Relaxed structures from a DFT study of an adlayer of NH3 on Al/Rh-terminated RhAl(110)

They can include metastable forms and reference structures, such as a clean host or a free molecule. Learned potentials proposed many of the starting structures, and made any amorphous part.

A slab (Al32H3NRh32), relaxed in rev-vdW-DF2 with the first 32 atoms held:
68
Lattice="10.3569 0 0 -3.4523 9.7646 0 0 0 22.5" pbc="T T F"
Rh 0.863 1.221 6
Al 3.452 1.221 6
Rh 6.042 1.221 6
Al 8.631 1.221 6
Al 0 3.662 6
Rh 2.589 3.662 6
Al 5.178 3.662 6
Rh 7.768 3.662 6
Rh -0.863 6.103 6
Al 1.726 6.103 6
Rh 4.315 6.103 6
Al 6.905 6.103 6
Al -1.726 8.544 6
Rh 0.863 8.544 6
Al 3.452 8.544 6
Rh 6.042 8.544 6
Al 0 0 8.114
Rh 2.589 0 8.114
Al 5.178 0 8.114
Rh 7.768 0 8.114
Rh -0.863 2.441 8.114
Al 1.726 2.441 8.114
Rh 4.315 2.441 8.114
Al 6.905 2.441 8.114
Al -1.726 4.882 8.114
Rh 0.863 4.882 8.114
Al 3.452 4.882 8.114
Rh 6.042 4.882 8.114
Rh -2.589 7.324 8.114
Al 0 7.324 8.114
Rh 2.589 7.324 8.114
Al 5.179 7.324 8.114
Rh 0.865 1.219 10.184
Al 3.451 1.218 10.246
Rh 6.043 1.223 10.183
Al 8.634 1.227 10.249
Al -0.005 3.656 10.248
Rh 2.587 3.66 10.183
Al 5.18 3.664 10.247
Rh 7.765 3.664 10.185
Rh -0.865 6.101 10.184
Rh 4.287 6.123 10.197
Al 6.903 6.101 10.247
Al -1.724 8.546 10.246
Rh 0.893 8.523 10.2
Rh 6.043 8.547 10.182
Al 1.724 6.099 10.276
Al 3.455 8.547 10.276
Rh 6.034 4.889 12.249
Rh -0.859 9.762 12.248
Rh 7.78 0.021 12.259
Rh -0.864 2.442 12.259
Rh 4.315 2.441 12.255
Rh 0.848 4.863 12.258
Rh -2.59 7.325 12.255
Al 0.011 0.013 12.45
Al 5.174 0.028 12.382
Al 3.456 4.852 12.377
Al -0.029 7.32 12.383
Rh 2.583 7.323 12.391
Al 5.206 7.331 12.375
Al 1.718 2.427 12.45
Al 6.911 2.459 12.451
Al 8.617 4.871 12.452
N 2.614 7.259 14.63
H 1.872 6.639 14.965
H 3.505 6.902 14.989
H 2.469 8.188 15.034

A slab (Al32H3NRh32), relaxed in rev-vdW-DF2 with the first 32 atoms held:
68
Lattice="10.3569 0 0 -3.4523 9.7646 0 0 0 22.5" pbc="T T F"
Rh 0.863 1.221 6
Al 3.452 1.221 6
Rh 6.042 1.221 6
Al 8.631 1.221 6
Al 0 3.662 6
Rh 2.589 3.662 6
Al 5.178 3.662 6
Rh 7.768 3.662 6
Rh -0.863 6.103 6
Al 1.726 6.103 6
Rh 4.315 6.103 6
Al 6.905 6.103 6
Al -1.726 8.544 6
Rh 0.863 8.544 6
Al 3.452 8.544 6
Rh 6.042 8.544 6
Al 0 0 8.114
Rh 2.589 0 8.114
Al 5.178 0 8.114
Rh 7.768 0 8.114
Rh -0.863 2.441 8.114
Al 1.726 2.441 8.114
Rh 4.315 2.441 8.114
Al 6.905 2.441 8.114
Al -1.726 4.882 8.114
Rh 0.863 4.882 8.114
Al 3.452 4.882 8.114
Rh 6.042 4.882 8.114
Rh -2.589 7.324 8.114
Al 0 7.324 8.114
Rh 2.589 7.324 8.114
Al 5.179 7.324 8.114
Rh 0.868 1.217 10.181
Al 3.453 1.219 10.242
Rh 6.046 1.226 10.197
Al 8.628 1.222 10.248
Al -0.001 3.663 10.242
Rh 2.584 3.665 10.181
Al 5.181 3.66 10.248
Rh 7.764 3.656 10.197
Rh -0.863 6.104 10.188
Al 1.726 6.103 10.249
Rh 4.311 6.107 10.181
Al 6.906 6.103 10.242
Rh 0.863 8.543 10.188
Al 3.45 8.544 10.242
Rh 6.046 8.54 10.181
Al -1.726 8.543 10.25
Rh -0.858 2.443 12.239
Rh 4.309 2.439 12.239
Rh 6.042 4.889 12.239
Rh 4.315 9.759 12.24
Rh 2.589 0.003 12.254
Rh 0.864 4.88 12.254
Rh 2.592 7.323 12.253
Rh 7.765 7.323 12.255
Al 5.181 0.003 12.422
Al 10.355 0.002 12.425
Al 1.726 2.441 12.437
Al 3.455 4.88 12.426
Al 8.629 4.879 12.421
Al 0 7.324 12.437
Al 5.178 7.323 12.437
Al 6.905 2.442 12.67
N 6.877 2.437 14.764
H 7.518 1.726 15.137
H 5.928 2.235 15.102
H 7.157 3.354 15.133

A slab (Al32H6N2Rh32), relaxed in rev-vdW-DF2 with the first 32 atoms held:
72
Lattice="10.3569 0 0 -3.4523 9.7646 0 0 0 22.5" pbc="T T F"
Rh 0.863 1.221 6
Al 3.452 1.221 6
Rh 6.042 1.221 6
Al 8.631 1.221 6
Al 0 3.662 6
Rh 2.589 3.662 6
Al 5.178 3.662 6
Rh 7.768 3.662 6
Rh -0.863 6.103 6
Al 1.726 6.103 6
Rh 4.315 6.103 6
Al 6.905 6.103 6
Al -1.726 8.544 6
Rh 0.863 8.544 6
Al 3.452 8.544 6
Rh 6.042 8.544 6
Al 0 0 8.114
Rh 2.589 0 8.114
Al 5.178 0 8.114
Rh 7.768 0 8.114
Rh -0.863 2.441 8.114
Al 1.726 2.441 8.114
Rh 4.315 2.441 8.114
Al 6.905 2.441 8.114
Al -1.726 4.882 8.114
Rh 0.863 4.882 8.114
Al 3.452 4.882 8.114
Rh 6.042 4.882 8.114
Rh -2.589 7.324 8.114
Al 0 7.324 8.114
Rh 2.589 7.324 8.114
Al 5.179 7.324 8.114
Rh 0.864 1.22 10.179
Al 3.454 1.224 10.247
Rh 6.066 1.203 10.2
Rh 2.565 3.679 10.2
Al 5.176 3.659 10.247
Rh 7.767 3.663 10.179
Rh -0.835 6.083 10.201
Rh 4.317 6.103 10.179
Al 6.907 6.106 10.246
Al -1.728 8.541 10.246
Rh 0.862 8.544 10.179
Rh 6.013 8.564 10.201
Al 8.631 1.222 10.268
Al 0 3.66 10.268
Al 1.728 6.104 10.268
Al 3.45 8.543 10.268
Rh -2.589 7.324 12.248
Rh -0.863 2.441 12.262
Rh 4.316 2.442 12.251
Rh 6.042 4.884 12.263
Rh 2.589 7.323 12.262
Rh -0.865 9.763 12.263
Al 5.148 0.007 12.383
Al 1.742 2.415 12.383
Al 6.89 2.467 12.383
Rh 0.861 4.882 12.382
Al 3.481 4.877 12.383
Al 8.604 4.891 12.389
Al -0.016 7.345 12.389
Al 5.196 7.302 12.389
Al -3.427 9.757 12.389
Rh 4.315 9.762 12.382
N 7.702 0.021 14.615
N 0.901 4.828 14.616
H 8.602 0.324 14.996
H 6.977 0.654 14.966
H 0.087 4.31 14.957
H 1.744 4.366 14.967
H 0.874 5.777 14.998
H 4.044 8.844 14.96

A slab (Al32H6N2Rh32), relaxed in rev-vdW-DF2 with the first 32 atoms held:
72
Lattice="10.3569 0 0 -3.4523 9.7646 0 0 0 22.5" pbc="T T F"
Rh 0.863 1.221 6
Al 3.452 1.221 6
Rh 6.042 1.221 6
Al 8.631 1.221 6
Al 0 3.662 6
Rh 2.589 3.662 6
Al 5.178 3.662 6
Rh 7.768 3.662 6
Rh -0.863 6.103 6
Al 1.726 6.103 6
Rh 4.315 6.103 6
Al 6.905 6.103 6
Al -1.726 8.544 6
Rh 0.863 8.544 6
Al 3.452 8.544 6
Rh 6.042 8.544 6
Al 0 0 8.114
Rh 2.589 0 8.114
Al 5.178 0 8.114
Rh 7.768 0 8.114
Rh -0.863 2.441 8.114
Al 1.726 2.441 8.114
Rh 4.315 2.441 8.114
Al 6.905 2.441 8.114
Al -1.726 4.882 8.114
Rh 0.863 4.882 8.114
Al 3.452 4.882 8.114
Rh 6.042 4.882 8.114
Rh -2.589 7.324 8.114
Al 0 7.324 8.114
Rh 2.589 7.324 8.114
Al 5.179 7.324 8.114
Rh 0.864 1.22 10.179
Al 3.454 1.224 10.247
Rh 6.067 1.203 10.2
Rh 2.563 3.68 10.201
Al 5.176 3.659 10.246
Rh 7.767 3.663 10.179
Rh -0.836 6.084 10.201
Rh 4.317 6.102 10.179
Al 6.907 6.106 10.247
Al -1.728 8.541 10.246
Rh 0.862 8.544 10.179
Rh 6.015 8.563 10.201
Al 8.631 1.221 10.268
Al -0.001 3.659 10.268
Al 1.727 6.103 10.268
Al 3.451 8.542 10.268
Rh -2.587 7.325 12.249
Rh 4.317 2.443 12.25
Rh 9.493 2.439 12.262
Rh 6.042 4.882 12.263
Rh 2.588 7.322 12.262
Rh -0.864 9.763 12.263
Al 5.148 0.008 12.384
Al 1.745 2.416 12.386
Al 6.891 2.465 12.385
Rh 0.859 4.877 12.383
Al 3.479 4.877 12.386
Al 8.602 4.891 12.386
Al -0.014 7.346 12.387
Al 5.197 7.299 12.387
Al -3.427 9.759 12.388
Rh 4.313 9.759 12.383
N 0.836 4.819 14.616
N 4.253 9.73 14.616
H 0.216 4.06 14.912
H 3.813 8.856 14.917
H 8.646 0.014 15.014
H 7.159 0.746 14.99
H 1.769 4.643 14.999
H 0.49 5.697 15.011

A slab (Al32H6N2Rh32), relaxed in rev-vdW-DF2 with the first 32 atoms held:
72
Lattice="10.3569 0 0 -3.4523 9.7646 0 0 0 22.5" pbc="T T F"
Rh 0.863 1.221 6
Al 3.452 1.221 6
Rh 6.042 1.221 6
Al 8.631 1.221 6
Al 0 3.662 6
Rh 2.589 3.662 6
Al 5.178 3.662 6
Rh 7.768 3.662 6
Rh -0.863 6.103 6
Al 1.726 6.103 6
Rh 4.315 6.103 6
Al 6.905 6.103 6
Al -1.726 8.544 6
Rh 0.863 8.544 6
Al 3.452 8.544 6
Rh 6.042 8.544 6
Al 0 0 8.114
Rh 2.589 0 8.114
Al 5.178 0 8.114
Rh 7.768 0 8.114
Rh -0.863 2.441 8.114
Al 1.726 2.441 8.114
Rh 4.315 2.441 8.114
Al 6.905 2.441 8.114
Al -1.726 4.882 8.114
Rh 0.863 4.882 8.114
Al 3.452 4.882 8.114
Rh 6.042 4.882 8.114
Rh -2.589 7.324 8.114
Al 0 7.324 8.114
Rh 2.589 7.324 8.114
Al 5.179 7.324 8.114
Rh 0.867 1.226 10.182
Al 3.456 1.229 10.246
Rh 6.07 1.2 10.19
Al 0.007 3.668 10.246
Rh 2.589 3.662 10.188
Al 5.172 3.655 10.246
Rh 7.768 3.662 10.176
Rh -0.892 6.123 10.19
Al 1.722 6.094 10.246
Rh 4.312 6.098 10.182
Rh 0.863 8.544 10.176
Rh 6.042 8.544 10.218
Al 8.634 1.221 10.272
Al 6.901 6.103 10.273
Al -1.727 8.547 10.273
Al 3.453 8.541 10.273
Rh 2.6 0.019 12.261
Rh 4.324 2.435 12.256
Rh -0.848 2.458 12.261
Rh 0.855 4.888 12.256
Rh 6.027 4.866 12.261
Rh 2.579 7.304 12.261
Al 0.026 0.037 12.354
Al 5.157 0.005 12.368
Al 6.893 2.46 12.368
Al -1.714 4.864 12.368
Al 0.021 7.318 12.368
Al 5.152 7.286 12.354
Rh 7.75 7.336 12.378
Rh 4.333 9.752 12.378
Al 1.745 2.468 12.478
Al 3.433 4.855 12.478
N 7.602 0.114 14.617
N -2.427 7.208 14.617
H 6.804 0.689 14.905
H -1.622 6.643 14.906
H 8.448 0.532 15.012
H 7.089 6.777 15.008
H -2.307 8.146 15.008
H 4.016 8.941 15.004

A slab (Al32H6N2Rh32), relaxed in rev-vdW-DF2 with the first 32 atoms held:
72
Lattice="10.3569 0 0 -3.4523 9.7646 0 0 0 22.5" pbc="T T F"
Rh 0.863 1.221 6
Al 3.452 1.221 6
Rh 6.042 1.221 6
Al 8.631 1.221 6
Al 0 3.662 6
Rh 2.589 3.662 6
Al 5.178 3.662 6
Rh 7.768 3.662 6
Rh -0.863 6.103 6
Al 1.726 6.103 6
Rh 4.315 6.103 6
Al 6.905 6.103 6
Al -1.726 8.544 6
Rh 0.863 8.544 6
Al 3.452 8.544 6
Rh 6.042 8.544 6
Al 0 0 8.114
Rh 2.589 0 8.114
Al 5.178 0 8.114
Rh 7.768 0 8.114
Rh -0.863 2.441 8.114
Al 1.726 2.441 8.114
Rh 4.315 2.441 8.114
Al 6.905 2.441 8.114
Al -1.726 4.882 8.114
Rh 0.863 4.882 8.114
Al 3.452 4.882 8.114
Rh 6.042 4.882 8.114
Rh -2.589 7.324 8.114
Al 0 7.324 8.114
Rh 2.589 7.324 8.114
Al 5.179 7.324 8.114
Rh 0.867 1.222 10.182
Al 3.455 1.224 10.249
Rh 6.046 1.222 10.182
Al 8.634 1.224 10.249
Al -0.004 3.659 10.248
Rh 2.584 3.661 10.182
Al 5.175 3.659 10.248
Rh 7.763 3.661 10.182
Rh -0.891 6.119 10.193
Rh 4.287 6.119 10.192
Rh 0.893 8.527 10.194
Rh 6.071 8.528 10.194
Al 1.722 6.096 10.269
Al 6.9 6.096 10.269
Al -1.721 8.551 10.27
Al 3.457 8.551 10.27
Rh 2.605 0.013 12.257
Rh 7.784 0.013 12.257
Rh -0.863 2.441 12.263
Rh 4.315 2.441 12.263
Rh 0.843 4.873 12.258
Rh 6.022 4.873 12.258
Al -0.002 7.326 12.334
Al 5.177 7.326 12.333
Al 0.005 0.038 12.392
Al 5.184 0.038 12.393
Al 3.448 4.842 12.389
Al 8.626 4.842 12.39
Rh 2.584 7.323 12.375
Rh 7.763 7.323 12.375
Al 1.725 2.444 12.463
Al 6.903 2.444 12.464
N 2.61 7.244 14.62
N 7.777 7.246 14.62
H 1.846 6.638 14.931
H 7.037 6.608 14.925
H -1.689 6.892 14.98
H 3.487 6.853 14.973
H -2.743 8.171 15.026
H 2.489 8.176 15.025

A slab (Al32H9N3Rh32), relaxed in rev-vdW-DF2 with the first 32 atoms held:
76
Lattice="10.3569 0 0 -3.4523 9.7646 0 0 0 22.5" pbc="T T F"
Rh 0.863 1.221 6
Al 3.452 1.221 6
Rh 6.042 1.221 6
Al 8.631 1.221 6
Al 0 3.662 6
Rh 2.589 3.662 6
Al 5.178 3.662 6
Rh 7.768 3.662 6
Rh -0.863 6.103 6
Al 1.726 6.103 6
Rh 4.315 6.103 6
Al 6.905 6.103 6
Al -1.726 8.544 6
Rh 0.863 8.544 6
Al 3.452 8.544 6
Rh 6.042 8.544 6
Al 0 0 8.114
Rh 2.589 0 8.114
Al 5.178 0 8.114
Rh 7.768 0 8.114
Rh -0.863 2.441 8.114
Al 1.726 2.441 8.114
Rh 4.315 2.441 8.114
Al 6.905 2.441 8.114
Al -1.726 4.882 8.114
Rh 0.863 4.882 8.114
Al 3.452 4.882 8.114
Rh 6.042 4.882 8.114
Rh -2.589 7.324 8.114
Al 0 7.324 8.114
Rh 2.589 7.324 8.114
Al 5.179 7.324 8.114
Rh 0.886 1.205 10.2
Rh 6.045 1.222 10.173
Al 8.635 1.225 10.245
Al -0.003 3.656 10.245
Rh 2.587 3.66 10.173
Rh 7.746 3.678 10.2
Rh -0.863 6.099 10.173
Rh 4.318 6.101 10.213
Rh 0.858 8.547 10.213
Rh 6.042 8.547 10.173
Al 3.451 1.22 10.267
Al 5.18 3.661 10.267
Al 1.727 6.104 10.269
Al 6.905 6.101 10.267
Al -1.726 8.545 10.267
Al 3.451 8.543 10.27
Al 5.202 0.03 12.347
Rh 7.776 0.009 12.269
Rh -0.861 2.44 12.258
Rh 4.316 2.441 12.267
Rh 0.857 4.871 12.268
Al 3.432 4.853 12.347
Rh -2.59 7.323 12.267
Al -0.021 7.291 12.348
Al 5.198 7.353 12.346
Al 10.332 0.008 12.38
Al 6.924 2.421 12.383
Al 1.711 2.462 12.381
Al -1.7 4.872 12.384
Rh 6.028 4.892 12.376
Rh 2.591 7.321 12.366
Rh -0.843 9.75 12.378
N 2.408 0.125 14.618
N 6.19 4.778 14.618
N 2.545 7.328 14.638
H 1.598 0.689 14.9
H 6.984 4.204 14.919
H 3.249 0.562 15.004
H 5.335 4.364 14.999
H 6.319 5.722 14.993
H 2.301 6.389 14.968
H 3.457 7.603 15.012
H 1.85 7.984 15.004
H -1.163 8.95 15.006

A slab (Al32H9N3Rh32), relaxed in rev-vdW-DF2 with the first 32 atoms held:
76
Lattice="10.3569 0 0 -3.4523 9.7646 0 0 0 22.5" pbc="T T F"
Rh 0.863 1.221 6
Al 3.452 1.221 6
Rh 6.042 1.221 6
Al 8.631 1.221 6
Al 0 3.662 6
Rh 2.589 3.662 6
Al 5.178 3.662 6
Rh 7.768 3.662 6
Rh -0.863 6.103 6
Al 1.726 6.103 6
Rh 4.315 6.103 6
Al 6.905 6.103 6
Al -1.726 8.544 6
Rh 0.863 8.544 6
Al 3.452 8.544 6
Rh 6.042 8.544 6
Al 0 0 8.114
Rh 2.589 0 8.114
Al 5.178 0 8.114
Rh 7.768 0 8.114
Rh -0.863 2.441 8.114
Al 1.726 2.441 8.114
Rh 4.315 2.441 8.114
Al 6.905 2.441 8.114
Al -1.726 4.882 8.114
Rh 0.863 4.882 8.114
Al 3.452 4.882 8.114
Rh 6.042 4.882 8.114
Rh -2.589 7.324 8.114
Al 0 7.324 8.114
Rh 2.589 7.324 8.114
Al 5.179 7.324 8.114
Rh 0.872 1.226 10.191
Rh 6.051 1.22 10.179
Al 8.635 1.222 10.241
Rh 2.581 3.656 10.191
Al 5.174 3.66 10.242
Rh 7.758 3.663 10.178
Rh -0.895 6.122 10.19
Rh 4.287 6.118 10.193
Rh 0.895 8.525 10.19
Rh 6.07 8.529 10.192
Al 3.454 1.225 10.25
Al -0.002 3.658 10.25
Al 1.722 6.097 10.263
Al 6.899 6.095 10.268
Al -1.722 8.55 10.263
Al 3.458 8.552 10.268
Rh 2.604 0.003 12.248
Rh 9.485 2.436 12.249
Rh 0.848 4.88 12.247
Rh 7.787 0.013 12.258
Rh 4.321 2.446 12.251
Rh 6.024 4.869 12.257
Al 0.001 7.323 12.344
Al 5.179 7.323 12.326
Al 0.008 0.036 12.381
Al 5.179 0.045 12.386
Al 3.445 4.845 12.384
Al 8.63 4.838 12.387
Rh 2.59 7.336 12.366
Rh 7.77 7.312 12.366
Al 6.904 2.441 12.47
Al 1.727 2.44 12.653
N 7.674 7.291 14.611
N 2.686 7.388 14.612
N 1.687 2.452 14.754
H 7.325 6.376 14.912
H 3.112 8.278 14.888
H 3.26 6.623 14.979
H 1.752 7.32 15.025
H -1.757 7.452 15.017
H 7.037 8.014 14.961
H 2.482 1.925 15.134
H 0.805 2.033 15.075
H 1.728 3.421 15.091

A slab (Al32H9N3Rh32), relaxed in rev-vdW-DF2 with the first 32 atoms held:
76
Lattice="10.3569 0 0 -3.4523 9.7646 0 0 0 22.5" pbc="T T F"
Rh 0.863 1.221 6
Al 3.452 1.221 6
Rh 6.042 1.221 6
Al 8.631 1.221 6
Al 0 3.662 6
Rh 2.589 3.662 6
Al 5.178 3.662 6
Rh 7.768 3.662 6
Rh -0.863 6.103 6
Al 1.726 6.103 6
Rh 4.315 6.103 6
Al 6.905 6.103 6
Al -1.726 8.544 6
Rh 0.863 8.544 6
Al 3.452 8.544 6
Rh 6.042 8.544 6
Al 0 0 8.114
Rh 2.589 0 8.114
Al 5.178 0 8.114
Rh 7.768 0 8.114
Rh -0.863 2.441 8.114
Al 1.726 2.441 8.114
Rh 4.315 2.441 8.114
Al 6.905 2.441 8.114
Al -1.726 4.882 8.114
Rh 0.863 4.882 8.114
Al 3.452 4.882 8.114
Rh 6.042 4.882 8.114
Rh -2.589 7.324 8.114
Al 0 7.324 8.114
Rh 2.589 7.324 8.114
Al 5.179 7.324 8.114
Rh 0.861 1.221 10.18
Rh 6.062 1.201 10.197
Rh 2.563 3.675 10.199
Rh 7.742 3.68 10.186
Rh -0.835 6.089 10.196
Rh 4.343 6.083 10.189
Al -1.724 8.548 10.248
Rh 0.864 8.543 10.178
Rh 6.018 8.566 10.198
Al 3.45 1.219 10.251
Al 8.632 1.224 10.266
Al -0.003 3.656 10.265
Al 5.172 3.653 10.264
Al 1.731 6.105 10.265
Al 6.912 6.113 10.261
Al 3.449 8.538 10.264
Rh 4.311 2.434 12.262
Al 6.9 2.438 12.343
Rh 9.485 2.444 12.265
Al -1.723 4.891 12.337
Rh -2.58 7.335 12.257
Rh 2.593 7.318 12.261
Al 5.187 7.328 12.345
Rh -0.865 9.763 12.27
Al 0.029 0.004 12.406
Al 1.736 2.407 12.4
Rh 0.862 4.877 12.371
Al 3.453 4.876 12.35
Rh 6.043 4.89 12.361
Al -0.007 7.353 12.398
Al 1.689 9.762 12.391
Rh 4.313 9.757 12.371
N 0.813 4.821 14.611
N 6.14 4.899 14.61
N 4.224 9.744 14.61
H 0.198 4.048 14.884
H 6.465 5.821 14.916
H 3.941 8.81 14.921
H 8.591 0.21 15.009
H 6.991 0.656 14.958
H 6.799 4.191 14.951
H 1.745 4.653 15.001
H 5.22 4.705 15.014
H 0.45 5.694 15.003

A slab (Al32H9N3Rh32), relaxed in rev-vdW-DF2 with the first 32 atoms held:
76
Lattice="10.3569 0 0 -3.4523 9.7646 0 0 0 22.5" pbc="T T F"
Rh 0.863 1.221 6
Al 3.452 1.221 6
Rh 6.042 1.221 6
Al 8.631 1.221 6
Al 0 3.662 6
Rh 2.589 3.662 6
Al 5.178 3.662 6
Rh 7.768 3.662 6
Rh -0.863 6.103 6
Al 1.726 6.103 6
Rh 4.315 6.103 6
Al 6.905 6.103 6
Al -1.726 8.544 6
Rh 0.863 8.544 6
Al 3.452 8.544 6
Rh 6.042 8.544 6
Al 0 0 8.114
Rh 2.589 0 8.114
Al 5.178 0 8.114
Rh 7.768 0 8.114
Rh -0.863 2.441 8.114
Al 1.726 2.441 8.114
Rh 4.315 2.441 8.114
Al 6.905 2.441 8.114
Al -1.726 4.882 8.114
Rh 0.863 4.882 8.114
Al 3.452 4.882 8.114
Rh 6.042 4.882 8.114
Rh -2.589 7.324 8.114
Al 0 7.324 8.114
Rh 2.589 7.324 8.114
Al 5.179 7.324 8.114
Rh 0.894 1.198 10.185
Rh 6.044 1.225 10.183
Al 8.634 1.228 10.239
Al -0.009 3.658 10.248
Rh 2.592 3.661 10.173
Al 5.184 3.667 10.239
Rh 7.771 3.666 10.197
Rh -0.869 6.094 10.19
Rh 4.284 6.125 10.185
Al 6.904 6.093 10.248
Rh 0.862 8.543 10.22
Rh 6.04 8.546 10.173
Al 3.455 1.221 10.27
Al 1.722 6.104 10.268
Al -1.723 8.54 10.268
Al 3.452 8.547 10.27
Rh -0.857 2.426 12.244
Rh 6.027 4.883 12.245
Rh 7.781 0.017 12.26
Rh 4.325 2.459 12.26
Rh 0.853 4.872 12.255
Rh 7.762 7.308 12.254
Al 5.204 0.038 12.352
Al 10.337 0.003 12.37
Al 1.708 2.463 12.359
Al 6.917 2.462 12.448
Al 3.462 4.866 12.371
Al -0.028 7.283 12.361
Rh 2.579 7.34 12.371
Al 5.207 7.314 12.358
Rh -0.846 9.759 12.371
Al 8.606 4.849 12.68
N 2.448 0.153 14.611
N 2.797 7.264 14.611
N 8.584 4.758 14.781
H 1.621 0.687 14.897
H 3.55 6.631 14.899
H 3.277 0.629 14.975
H 1.926 6.937 15.037
H 3.02 8.203 14.954
H -1.075 8.981 15.018
H 8.469 3.773 15.054
H -0.885 5.098 15.166
H 7.804 5.308 15.159

A slab (Al32H12N4Rh32), relaxed in rev-vdW-DF2 with the first 32 atoms held:
80
Lattice="10.3569 0 0 -3.4523 9.7646 0 0 0 22.5" pbc="T T F"
Rh 0.863 1.221 6
Al 3.452 1.221 6
Rh 6.042 1.221 6
Al 8.631 1.221 6
Al 0 3.662 6
Rh 2.589 3.662 6
Al 5.178 3.662 6
Rh 7.768 3.662 6
Rh -0.863 6.103 6
Al 1.726 6.103 6
Rh 4.315 6.103 6
Al 6.905 6.103 6
Al -1.726 8.544 6
Rh 0.863 8.544 6
Al 3.452 8.544 6
Rh 6.042 8.544 6
Al 0 0 8.114
Rh 2.589 0 8.114
Al 5.178 0 8.114
Rh 7.768 0 8.114
Rh -0.863 2.441 8.114
Al 1.726 2.441 8.114
Rh 4.315 2.441 8.114
Al 6.905 2.441 8.114
Al -1.726 4.882 8.114
Rh 0.863 4.882 8.114
Al 3.452 4.882 8.114
Rh 6.042 4.882 8.114
Rh -2.589 7.324 8.114
Al 0 7.324 8.114
Rh 2.589 7.324 8.114
Al 5.179 7.324 8.114
Rh 0.885 1.205 10.191
Rh 6.066 1.203 10.197
Rh 2.567 3.677 10.191
Rh 7.743 3.679 10.197
Rh -0.839 6.086 10.196
Rh 4.338 6.087 10.191
Rh 0.839 8.562 10.197
Rh 6.019 8.56 10.19
Al 3.457 1.226 10.261
Al 8.634 1.227 10.261
Al -0.005 3.657 10.261
Al 5.175 3.655 10.261
Al 1.729 6.11 10.261
Al 6.91 6.108 10.261
Al -1.729 8.537 10.26
Al 3.447 8.539 10.261
Al -0.001 0.001 12.343
Rh -0.86 2.44 12.266
Al 1.727 2.441 12.344
Rh 4.313 2.443 12.266
Al 3.452 4.883 12.343
Rh 2.592 7.322 12.266
Al 5.179 7.323 12.344
Rh 7.765 7.325 12.266
Al 5.178 0.001 12.361
Rh 7.763 0.003 12.361
Al 6.905 2.441 12.36
Al -1.727 4.883 12.361
Rh 0.858 4.885 12.361
Rh 6.045 4.878 12.361
Al 0.001 7.323 12.36
Rh -0.86 9.76 12.361
N 2.505 0.031 14.609
N 0.928 4.823 14.609
N 5.96 4.918 14.609
N 4.382 9.706 14.609
H 1.763 0.659 14.936
H 1.75 4.303 14.935
H 5.205 5.53 14.935
H -1.147 8.85 14.947
H 5.201 9.182 14.934
H 3.398 0.357 14.99
H 7.891 0.894 14.98
H 5.783 3.97 14.953
H 0.087 4.354 14.958
H 6.846 5.267 14.985
H 0.977 5.776 14.981
H 3.538 9.243 14.959

A slab (Al32H12N4Rh32), relaxed in rev-vdW-DF2 with the first 32 atoms held:
80
Lattice="10.3569 0 0 -3.4523 9.7646 0 0 0 22.5" pbc="T T F"
Rh 0.863 1.221 6
Al 3.452 1.221 6
Rh 6.042 1.221 6
Al 8.631 1.221 6
Al 0 3.662 6
Rh 2.589 3.662 6
Al 5.178 3.662 6
Rh 7.768 3.662 6
Rh -0.863 6.103 6
Al 1.726 6.103 6
Rh 4.315 6.103 6
Al 6.905 6.103 6
Al -1.726 8.544 6
Rh 0.863 8.544 6
Al 3.452 8.544 6
Rh 6.042 8.544 6
Al 0 0 8.114
Rh 2.589 0 8.114
Al 5.178 0 8.114
Rh 7.768 0 8.114
Rh -0.863 2.441 8.114
Al 1.726 2.441 8.114
Rh 4.315 2.441 8.114
Al 6.905 2.441 8.114
Al -1.726 4.882 8.114
Rh 0.863 4.882 8.114
Al 3.452 4.882 8.114
Rh 6.042 4.882 8.114
Rh -2.589 7.324 8.114
Al 0 7.324 8.114
Rh 2.589 7.324 8.114
Al 5.179 7.324 8.114
Rh 0.89 1.198 10.189
Rh 6.041 1.233 10.187
Al 8.63 1.217 10.243
Rh 7.769 3.647 10.187
Rh 2.561 3.687 10.191
Al 5.179 3.664 10.243
Rh -0.836 6.08 10.189
Rh 4.315 6.115 10.187
Al 6.903 6.099 10.244
Al 3.453 8.546 10.243
Rh 6.043 8.53 10.187
Rh 0.835 8.569 10.19
Al 3.457 1.229 10.262
Al -0.005 3.656 10.261
Al 1.731 6.111 10.262
Al -1.731 8.538 10.261
Rh 9.498 2.425 12.247
Rh 4.316 2.457 12.249
Rh 6.043 4.878 12.24
Rh 2.589 7.339 12.248
Rh 7.772 7.307 12.248
Rh 4.317 9.76 12.239
Al 1.725 2.447 12.336
Al -0.001 7.33 12.335
Rh 2.592 0.006 12.359
Al 5.217 0.014 12.384
Rh 0.866 4.888 12.359
Al 3.491 4.897 12.384
Al 8.595 4.864 12.375
Al 6.869 9.746 12.376
Al 6.901 2.435 12.641
Al 5.175 7.317 12.641
N 2.61 0.088 14.607
N 0.876 4.972 14.606
N 6.971 2.437 14.745
N 5.237 7.317 14.746
H 3.199 0.884 14.872
H 1.49 5.749 14.874
H 1.668 0.231 14.984
H 7.955 2.445 15.04
H 1.234 4.103 15.011
H -0.062 5.146 14.978
H 6.217 7.389 15.047
H -0.453 8.995 15.009
H 6.523 1.586 15.108
H 6.487 3.265 15.112
H 4.845 6.435 15.101
H 4.697 8.11 15.114
